Relaxed structures: P213 RuSi(110) on Fm-3m LiBr(110)

2 cells of RuSi(110) on 3 of LiBr(110), with [1-10] along [1-1-2]; the film is strained by +0.2% and +0.2% in the plane and −0.1% along its normal. The learned potential PET-MAD placed the film on the substrate, for up to three pairs of terminations. DFT then relaxed up to 6 Å on each side of the interface, with the rest of the substrate held and the rest of the film rigid, and the same atoms of each slab alone.

The interface (30 Br, 30 Li, 56 Ru and 56 Si atoms), relaxed in r2SCAN+rVV10:
172
Lattice="3.8478 5.4416 0 -7.6956 5.4416 0 0 0 56" pbc="T T F"
Br -5.763 5.436 7.199
Br -1.915 5.436 7.199
Br 1.933 5.436 7.199
Li -1.921 2.721 7.573
Li -5.769 8.163 7.573
Li -1.921 8.163 7.573
Li -7.684 5.448 8.971
Li -3.836 5.448 8.971
Li 0.011 5.448 8.971
Br -3.844 2.724 9.198
Br 0.003 2.724 9.198
Br -3.844 8.165 9.198
Br -5.772 5.437 11.082
Br -1.925 5.437 11.082
Br 1.923 5.437 11.082
Li -1.923 2.723 11.169
Li 1.925 2.723 11.169
Li -1.923 8.165 11.169
Li 0 0 12.992
Br -3.848 2.721 12.992
Br 0 2.721 12.992
Li -3.848 5.442 12.992
Li 0 5.442 12.992
Br -3.848 8.162 12.992
Li -1.924 2.721 14.916
Li 1.924 2.721 14.916
Br -5.772 5.442 14.916
Br -1.924 5.442 14.916
Br 1.924 5.442 14.916
Li -1.924 8.162 14.916
Li 0 0 16.84
Br -3.848 2.721 16.84
Br 0 2.721 16.84
Li -3.848 5.442 16.84
Li 0 5.442 16.84
Br -3.848 8.162 16.84
Li -1.924 2.721 18.764
Li 1.924 2.721 18.764
Br -5.772 5.442 18.764
Br -1.924 5.442 18.764
Br 1.924 5.442 18.764
Li -1.924 8.162 18.764
Br -0.006 8.163 20.577
Li 0.009 0.014 20.687
Br 0.02 2.733 20.654
Li -3.842 5.446 20.68
Li -0.009 5.451 20.695
Br -3.828 8.18 20.724
Li -1.967 2.754 22.451
Br 2.026 5.42 22.642
Br -1.973 5.458 22.573
Li -1.874 8.106 22.588
Li -5.706 8.213 22.595
Br -5.776 5.51 22.678
Br 0.075 8.031 24.188
Br -0.015 2.88 24.275
Li -3.985 5.096 24.418
Li 0.045 5.515 24.518
Li -0.062 0.23 24.678
Br -3.594 8.325 24.796
Si -2.181 4.66 26.462
Si -6.045 7.111 26.501
Ru 0.151 3.737 26.81
Ru -3.625 6.539 26.825
Si 2.352 4.641 27.087
Si -1.346 7.364 27.162
Ru 0.792 6.448 27.699
Ru -3.061 9.171 27.697
Ru -0.144 0.981 27.806
Ru -3.94 3.811 27.874
Si -1.635 2.808 28.344
Si -5.477 5.524 28.445
Ru -1.598 5.269 28.628
Ru -5.501 7.98 28.594
Si 0.614 4.573 29.125
Si -3.254 7.299 29.129
Si -0.299 7.374 29.61
Si -4.167 10.091 29.6
Si 0.558 1.884 30.208
Si -3.279 4.579 30.204
Ru 2.169 6.588 30.201
Ru -1.702 9.279 30.223
Ru -1.14 3.839 31.026
Ru -4.99 6.558 31.007
Ru 1.745 3.85 31.067
Ru -2.107 6.564 31.071
Ru -3.569 2.537 31.858
Ru -7.417 5.258 31.858
Si 0.276 5.6 31.856
Si -3.572 8.32 31.856
Si -1.304 1.917 32.437
Si -5.152 4.638 32.437
Si -2.268 4.633 32.94
Si -6.115 7.354 32.94
Ru 0.243 3.844 33.514
Si 2.487 4.641 33.517
Ru -3.605 6.565 33.514
Si -1.361 7.362 33.517
Ru 0.775 6.567 34.315
Ru -3.073 9.288 34.315
Ru -0.186 1.123 34.381
Ru -4.034 3.844 34.381
Si -1.648 2.879 35.177
Ru -1.645 5.258 35.179
Si -5.496 5.599 35.177
Ru -5.493 7.979 35.179
Si 0.619 4.638 35.758
Si -3.228 7.358 35.758
Si -0.344 7.354 36.261
Si -4.192 10.075 36.261
Si 0.563 1.92 36.838
Si -3.285 4.641 36.838
Ru 2.167 6.565 36.836
Ru -1.681 9.286 36.836
Ru -1.149 3.846 37.636
Ru -4.997 6.567 37.636
Ru 1.738 3.844 37.702
Ru -2.11 6.564 37.702
Ru -3.569 2.537 38.5
Ru -7.417 5.258 38.5
Si 0.276 5.6 38.498
Si -3.572 8.32 38.498
Si -1.304 1.917 39.079
Si -5.152 4.638 39.079
Si -2.268 4.633 39.582
Si -6.115 7.354 39.582
Ru 0.243 3.844 40.157
Si 2.487 4.641 40.159
Ru -3.605 6.565 40.157
Si -1.361 7.362 40.159
Ru -0.186 1.123 41.024
Ru -4.034 3.844 41.024
Ru 0.775 6.567 40.957
Ru -3.073 9.288 40.957
Si -1.648 2.879 41.819
Ru -1.645 5.258 41.822
Si -5.496 5.599 41.819
Ru -5.493 7.979 41.822
Si 0.619 4.638 42.4
Si -3.228 7.358 42.4
Si -0.344 7.354 42.903
Si -4.192 10.075 42.903
Si 0.563 1.92 43.481
Si -3.285 4.641 43.481
Ru 2.167 6.565 43.478
Ru -1.681 9.286 43.478
Ru -1.137 3.84 44.248
Ru -4.985 6.56 44.248
Ru 1.753 3.847 44.326
Ru -2.095 6.568 44.326
Ru -3.581 2.552 45.139
Ru -7.429 5.273 45.139
Si 0.322 5.622 45.138
Si -3.525 8.343 45.138
Si -1.306 1.871 45.726
Si -5.154 4.591 45.726
Si -2.205 4.683 46.179
Si -6.053 7.404 46.179
Ru 0.222 3.806 46.701
Ru -3.626 6.527 46.701
Si 2.543 4.671 46.982
Si -1.305 7.392 46.982
Ru 0.886 6.508 47.517
Ru -2.962 9.229 47.517
Ru -0.056 1.167 47.645
Ru -3.903 3.888 47.645
Si -1.647 2.957 48.228
Si -5.495 5.678 48.228
Ru -1.612 5.378 48.383
Ru -5.46 8.098 48.383
Si 0.637 4.523 48.903
Si -3.211 7.244 48.903

The strained slab of P213 RuSi(110) alone (56 Ru and 56 Si atoms), relaxed in r2SCAN+rVV10:
112
Lattice="3.8478 5.4416 0 -7.6956 5.4416 0 0 0 35.84" pbc="T T F"
Si -2.142 4.642 6.67
Si -5.99 7.363 6.67
Ru 0.192 3.806 7.214
Ru -3.656 6.527 7.214
Si 2.434 4.639 7.276
Si -1.413 7.359 7.276
Ru 0.784 6.468 7.956
Ru -3.063 9.189 7.956
Ru -0.103 1.048 8.081
Ru -3.951 3.769 8.081
Si -1.651 2.841 8.591
Si -5.499 5.562 8.591
Ru -1.627 5.273 8.899
Ru -5.474 7.994 8.899
Si 0.612 4.583 9.395
Si -3.236 7.303 9.395
Si -0.334 7.37 9.84
Si -4.181 10.09 9.84
Ru 2.159 6.585 10.45
Ru -1.688 9.306 10.45
Si 0.559 1.879 10.46
Si -3.289 4.6 10.46
Ru -1.141 3.845 11.284
Ru 1.741 3.858 11.347
Ru -4.989 6.566 11.284
Ru -2.107 6.579 11.347
Ru -3.571 2.547 12.114
Ru -7.418 5.268 12.114
Si 0.274 5.61 12.111
Si -3.574 8.331 12.111
Si -1.306 1.927 12.692
Si -5.154 4.648 12.692
Si -2.27 4.644 13.195
Si -6.117 7.364 13.195
Ru 0.241 3.855 13.77
Si 2.485 4.652 13.773
Ru -3.607 6.576 13.77
Si -1.363 7.372 13.773
Ru -0.188 1.133 14.637
Ru -4.036 3.854 14.637
Ru 0.773 6.578 14.571
Ru -3.075 9.298 14.571
Si -1.65 2.889 15.432
Ru -1.647 5.268 15.435
Si -5.498 5.61 15.432
Ru -5.495 7.989 15.435
Si 0.618 4.648 16.013
Si -3.23 7.369 16.013
Si -0.346 7.364 16.516
Si -4.193 10.085 16.516
Si 0.561 1.931 17.094
Si -3.287 4.652 17.094
Ru 2.165 6.576 17.091
Ru -1.683 9.296 17.091
Ru -1.151 3.857 17.892
Ru -4.998 6.578 17.892
Ru 1.736 3.854 17.958
Ru -2.112 6.575 17.958
Ru -3.571 2.547 18.756
Ru -7.418 5.268 18.756
Si 0.274 5.61 18.753
Si -3.574 8.331 18.753
Si -1.306 1.927 19.334
Si -5.154 4.648 19.334
Si -2.27 4.644 19.837
Si -6.117 7.364 19.837
Ru 0.241 3.855 20.412
Si 2.485 4.652 20.415
Ru -3.607 6.576 20.412
Si -1.363 7.372 20.415
Ru 0.773 6.578 21.213
Ru -3.075 9.298 21.213
Ru -0.188 1.133 21.279
Ru -4.036 3.854 21.279
Si -1.65 2.889 22.075
Ru -1.647 5.268 22.077
Si -5.498 5.61 22.075
Ru -5.495 7.989 22.077
Si 0.618 4.648 22.655
Si -3.23 7.369 22.655
Si -0.346 7.364 23.158
Si -4.193 10.085 23.158
Si 0.561 1.931 23.736
Si -3.287 4.652 23.736
Ru 2.165 6.576 23.733
Ru -1.683 9.296 23.733
Ru -1.139 3.85 24.504
Ru -4.987 6.571 24.504
Ru 1.751 3.857 24.582
Ru -2.097 6.578 24.582
Ru -3.583 2.562 25.394
Ru -7.431 5.283 25.394
Si 0.32 5.633 25.393
Si -3.527 8.354 25.393
Si -1.308 1.881 25.982
Si -5.156 4.602 25.982
Si -2.207 4.694 26.434
Si -6.055 7.414 26.434
Ru 0.22 3.816 26.956
Ru -3.628 6.537 26.956
Si 2.541 4.682 27.238
Si -1.307 7.402 27.238
Ru 0.884 6.518 27.772
Ru -2.964 9.239 27.772
Ru -0.057 1.177 27.901
Ru -3.905 3.898 27.901
Si -1.649 2.968 28.484
Si -5.497 5.689 28.484
Ru -1.614 5.388 28.638
Ru -5.462 8.109 28.638
Si 0.635 4.534 29.159
Si -3.213 7.254 29.159
